Relaxed point defects in MgMo2O4 (Fd-3m)

Each is one defect in a periodic cell, named by the atoms that it adds and removes. Nearby atoms may have rearranged, and its site needn't be the most stable one. Unless it was free, the lattice is the bulk crystal's, which may come from another functional.

One interstitial H atom (HMg4Mo8O16, net moment 1 μB), relaxed in r2SCAN+U with the lattice free:
29
Lattice="0.0988 4.4189 4.4189 -0.1171 4.3813 -4.3815 -8.8006 0.0187 -0.2182" pbc="T T T"
O -2.396 4.452 -4.337
Mg -7.744 5.502 -3.461
O -4.42 4.416 -2.417
Mo -2.297 4.397 -2.201
Mo -0.103 2.145 -2.108
O -0.145 4.301 -2.13
O -1.993 6.569 -2.073
Mg -5.621 3.306 -1.311
Mg -1.004 7.785 -0.836
O -4.505 2.177 -0.186
Mo -2.394 2.188 -0.176
Mo -6.577 6.559 -0.184
O -4.437 6.694 -0.216
O -6.559 8.713 -0.187
O -2.19 4.324 -0.077
O -6.709 4.42 -0.094
Mo -0.044 4.388 0.027
O -8.705 6.548 -0.036
O -0.153 2.232 0.092
Mg -3.327 5.553 0.972
H -1.151 2.279 1.646
Mo -4.261 2.189 1.97
O -6.425 2.252 2.047
O -8.693 4.44 1.964
O -6.669 6.556 1.979
O -4.41 4.335 2.085
Mo -6.542 4.408 2.051
O -2.142 6.698 2.089
Mo -4.299 4.464 4.237
